Relaxed structures: Pnma Ru2Si(001) on R-3m YOF(0001)

4 cells of Ru2Si(001) on 7 of YOF(0001), with [1-10] along [10-10]; the film is strained by +4.1% and −0.9% in the plane and −1.4% along its normal. The learned potential PET-MAD placed the film on the substrate, for up to three pairs of terminations. DFT then relaxed up to 6 Å on each side of the interface, with the rest of the substrate held and the rest of the film rigid, and the same atoms of each slab alone.

The interface (42 F, 42 O, 64 Ru, 32 Si and 42 Y atoms), relaxed in r2SCAN+rVV10:
222
Lattice="0 6.5576 0 -13.2511 -3.2788 0 0 0 46.08" pbc="T T F"
F -11.356 -2.182 6.745
F -13.249 1.097 6.745
F -9.463 1.097 6.745
F -5.676 1.097 6.745
F -1.891 1.097 6.745
F -7.569 4.375 6.745
F -3.784 4.376 6.745
Y -9.465 -1.093 7.808
Y -5.679 -1.093 7.808
Y -11.358 2.186 7.808
Y -7.572 2.186 7.808
Y -3.786 2.186 7.808
Y 0 2.185 7.808
Y -1.893 5.464 7.808
O -13.25 -3.279 8.378
O -11.357 0 8.378
O -7.571 0 8.378
O -3.784 0 8.378
O -9.464 3.279 8.378
O -5.678 3.279 8.378
O -1.892 3.279 8.378
O -9.464 -1.092 10.063
O -5.678 -1.092 10.063
O -11.358 2.186 10.063
O -7.572 2.186 10.063
O -3.785 2.186 10.063
O 0.001 2.186 10.063
O -1.893 5.465 10.063
Y -11.359 0.001 10.626
Y -7.573 0.001 10.626
Y -3.787 0 10.626
Y -0.001 0 10.626
Y -9.466 3.279 10.626
Y -5.68 3.279 10.626
Y -1.894 3.279 10.626
F -11.358 -2.186 11.685
F -9.465 1.093 11.685
F -5.679 1.093 11.685
F -1.893 1.093 11.685
F -7.572 4.372 11.685
F -3.786 4.372 11.685
F 0 4.372 11.685
F -11.358 0 13.042
F -7.572 0 13.042
F -3.786 0 13.042
F 0 0 13.042
F -9.465 3.279 13.042
F -5.679 3.279 13.042
F -1.893 3.279 13.042
Y -11.358 -2.186 14.088
Y -9.465 1.093 14.088
Y -5.679 1.093 14.088
Y -1.893 1.093 14.088
Y -7.572 4.372 14.088
Y -3.786 4.372 14.088
Y 0 4.372 14.088
O -9.465 -1.093 14.644
O -5.679 -1.093 14.644
O -11.358 2.186 14.644
O -7.572 2.186 14.644
O -3.786 2.186 14.644
O 0 2.186 14.644
O -1.893 5.465 14.644
O -11.358 -2.186 16.361
O -9.465 1.093 16.361
O -5.679 1.093 16.361
O -1.893 1.093 16.361
O -7.572 4.372 16.361
O -3.786 4.372 16.361
O 0 4.372 16.361
Y -9.465 -1.093 16.916
Y -5.679 -1.093 16.916
Y -11.358 2.186 16.916
Y -7.572 2.186 16.916
Y -3.786 2.186 16.916
Y 0 2.186 16.916
Y -1.893 5.465 16.916
F -11.358 0 17.963
F -7.572 0 17.963
F -3.786 0 17.963
F 0 0 17.963
F -9.465 3.279 17.963
F -5.679 3.279 17.963
F -1.893 3.279 17.963
F -9.464 -1.089 19.323
F -5.681 -1.092 19.326
F -11.355 2.187 19.326
F -7.578 2.194 19.334
F -3.787 2.183 19.322
F -0.002 2.189 19.328
F -1.893 5.456 19.323
Y -11.365 0 20.38
Y -7.572 0.017 20.378
Y -3.792 -0.011 20.364
Y -13.248 3.279 20.372
Y -9.47 3.285 20.368
Y -5.68 3.282 20.376
Y -1.891 3.273 20.371
O -11.356 -2.18 20.927
O -9.473 1.084 20.944
O -5.676 1.1 20.929
O -1.897 1.077 20.925
O -7.575 4.397 20.936
O -3.787 4.356 20.933
O 0.001 4.38 20.94
O -13.23 -3.263 22.625
O -11.387 -0.015 22.644
O -3.806 -0.016 22.602
O -9.472 3.279 22.599
O -5.707 3.278 22.63
O -1.872 3.26 22.608
O -7.549 0.044 22.656
Y -11.354 -2.192 23.185
Y -9.475 1.106 23.193
Y -5.646 1.1 23.192
Y -1.913 1.071 23.17
Y -7.573 4.397 23.173
Y -3.772 4.352 23.196
Y -0.021 4.377 23.199
F -9.452 -1.113 24.138
F -3.785 2.176 24.136
F -1.883 5.473 24.126
F -11.328 2.16 24.216
F -5.606 -1.108 24.269
F -0.072 2.177 24.331
F -7.695 2.306 24.317
Ru -4.345 -0.821 26.528
Ru -1.045 1.71 26.526
Ru -10.984 0.883 26.597
Ru -7.66 3.327 26.555
Si -9.423 -1.083 26.694
Si -6.075 1.345 26.746
Si -12.792 3.012 26.748
Si -2.79 3.798 26.687
Ru -6.762 -1.103 27.372
Ru -3.451 1.349 27.368
Ru -10.086 2.997 27.351
Ru -0.133 3.876 27.36
Ru -11.64 -1.581 27.783
Ru -8.322 0.868 27.806
Ru -5.01 3.321 27.813
Ru -1.735 5.792 27.827
Si -10.676 0.473 28.841
Si -0.745 1.3 28.811
Si -7.372 2.941 28.832
Si -4.066 5.401 28.818
Ru -8.918 -1.688 28.94
Ru -2.287 3.224 28.937
Ru -5.604 0.769 28.969
Ru -12.242 2.428 28.974
Ru -12.829 -0.139 29.857
Ru -2.902 0.689 29.877
Ru -9.532 2.329 29.865
Ru -6.205 4.782 29.878
Si -11.054 -2.311 30.084
Si -7.744 0.121 30.09
Si -4.421 2.593 30.091
Si -1.118 5.037 30.098
Ru -10.063 -0.263 31.002
Ru -0.13 0.565 31
Ru -6.755 2.195 31
Ru -3.439 4.655 30.993
Ru -5.105 0.14 31.542
Ru -11.731 1.779 31.542
Ru -1.792 2.599 31.542
Ru -8.418 4.238 31.542
Si -12.675 -0.311 32.404
Si -2.737 0.508 32.404
Si -9.363 2.148 32.404
Si -6.05 4.607 32.404
Ru -11.157 -2.213 32.572
Ru -7.845 0.246 32.572
Ru -4.532 2.705 32.572
Ru -1.219 5.164 32.572
Ru -10.571 0.376 33.589
Ru -0.632 1.196 33.589
Ru -7.258 2.835 33.589
Ru -3.945 5.295 33.589
Si -9.052 -1.529 33.754
Si -5.739 0.93 33.754
Si -12.364 2.57 33.754
Si -2.426 3.389 33.754
Ru -6.679 -1.158 34.615
Ru -3.366 1.301 34.615
Ru -9.991 2.941 34.615
Ru -0.053 3.76 34.615
Ru -11.657 -1.576 35.144
Ru -8.344 0.884 35.144
Ru -5.031 3.343 35.144
Ru -1.718 5.802 35.144
Si -10.696 0.507 36.058
Si -0.757 1.327 36.058
Si -7.383 2.966 36.058
Si -4.07 5.426 36.058
Ru -8.911 -1.676 36.285
Ru -5.599 0.783 36.285
Ru -12.224 2.423 36.285
Ru -2.286 3.243 36.285
Ru -12.813 -0.158 37.187
Ru -2.875 0.662 37.187
Ru -9.5 2.302 37.187
Ru -6.188 4.761 37.187
Si -11.047 -2.304 37.293
Si -7.734 0.155 37.293
Si -4.422 2.614 37.293
Si -1.109 5.073 37.293
Ru -10.122 -0.213 38.355
Ru -0.184 0.607 38.355
Ru -6.809 2.246 38.355
Ru -3.497 4.705 38.355
Ru -5.077 0.121 38.838
Ru -11.703 1.761 38.838
Ru -1.765 2.58 38.838
Ru -8.39 4.22 38.838
Si -12.268 -0.776 39.457
Ru -7.398 -0.278 39.525
Si -2.33 0.044 39.457
Si -8.955 1.683 39.457
Ru -4.085 2.181 39.525
Ru -10.71 3.82 39.525
Si -5.642 4.142 39.457
Ru -0.772 4.64 39.525

The strained slab of Pnma Ru2Si(001) alone (64 Ru and 32 Si atoms), relaxed in r2SCAN+rVV10:
96
Lattice="0 6.5576 0 -13.2511 -3.2788 0 0 0 25.92" pbc="T T F"
Ru -4.465 -0.669 6.468
Ru -11.09 0.971 6.468
Ru -1.152 1.79 6.468
Ru -7.777 3.43 6.468
Si -9.536 -0.996 6.561
Si -6.223 1.463 6.561
Si -12.849 3.102 6.561
Si -2.911 3.922 6.561
Ru -6.878 -0.981 7.246
Ru -3.565 1.478 7.246
Ru -10.191 3.118 7.246
Ru -0.252 3.937 7.246
Ru -11.753 -1.484 7.681
Ru -8.44 0.975 7.681
Ru -5.127 3.434 7.681
Ru -1.814 5.893 7.681
Si -10.805 0.591 8.721
Si -0.866 1.411 8.721
Si -7.492 3.051 8.721
Si -4.179 5.51 8.721
Ru -9.041 -1.568 8.834
Ru -5.728 0.891 8.834
Ru -12.354 2.53 8.834
Ru -2.415 3.35 8.834
Ru -12.948 -0.03 9.753
Ru -3.01 0.79 9.753
Ru -9.635 2.429 9.753
Ru -6.323 4.888 9.753
Si -11.165 -2.22 9.969
Si -7.852 0.239 9.969
Si -4.54 2.698 9.969
Si -1.227 5.157 9.969
Ru -10.183 -0.152 10.884
Ru -0.245 0.668 10.884
Ru -6.871 2.307 10.884
Ru -3.558 4.766 10.884
Ru -5.222 0.251 11.424
Ru -11.848 1.89 11.424
Ru -1.909 2.71 11.424
Ru -8.535 4.35 11.424
Si -12.792 -0.2 12.285
Si -2.854 0.62 12.285
Si -9.48 2.259 12.285
Si -6.167 4.718 12.285
Ru -11.274 -2.102 12.453
Ru -7.962 0.357 12.453
Ru -4.649 2.816 12.453
Ru -1.336 5.275 12.453
Ru -10.688 0.488 13.47
Ru -0.749 1.307 13.47
Ru -7.375 2.947 13.47
Ru -4.062 5.406 13.47
Si -9.168 -1.418 13.635
Si -5.856 1.042 13.635
Si -12.481 2.681 13.635
Si -2.543 3.501 13.635
Ru -6.796 -1.046 14.496
Ru -3.483 1.413 14.496
Ru -10.108 3.052 14.496
Ru -0.17 3.872 14.496
Ru -11.774 -1.464 15.025
Ru -8.461 0.995 15.025
Ru -5.148 3.454 15.025
Ru -1.835 5.913 15.025
Si -4.187 -1.021 15.939
Si -10.813 0.619 15.939
Si -0.875 1.438 15.939
Si -7.5 3.078 15.939
Ru -9.028 -1.564 16.167
Ru -5.715 0.895 16.167
Ru -12.341 2.534 16.167
Ru -2.403 3.354 16.167
Ru -12.93 -0.046 17.068
Ru -2.992 0.774 17.068
Ru -9.617 2.413 17.068
Ru -6.305 4.872 17.068
Si -11.164 -2.193 17.175
Si -7.851 0.266 17.175
Si -4.539 2.725 17.175
Si -1.226 5.184 17.175
Ru -10.239 -0.102 18.236
Ru -0.301 0.718 18.236
Ru -6.926 2.357 18.236
Ru -3.614 4.817 18.236
Ru -5.194 0.233 18.72
Ru -11.82 1.872 18.72
Ru -1.882 2.692 18.72
Ru -8.507 4.331 18.72
Si -12.385 -0.665 19.338
Si -2.447 0.155 19.338
Si -9.072 1.795 19.338
Si -5.759 4.254 19.338
Ru -10.827 -2.626 19.406
Ru -7.515 -0.167 19.406
Ru -4.202 2.292 19.406
Ru -0.889 4.751 19.406
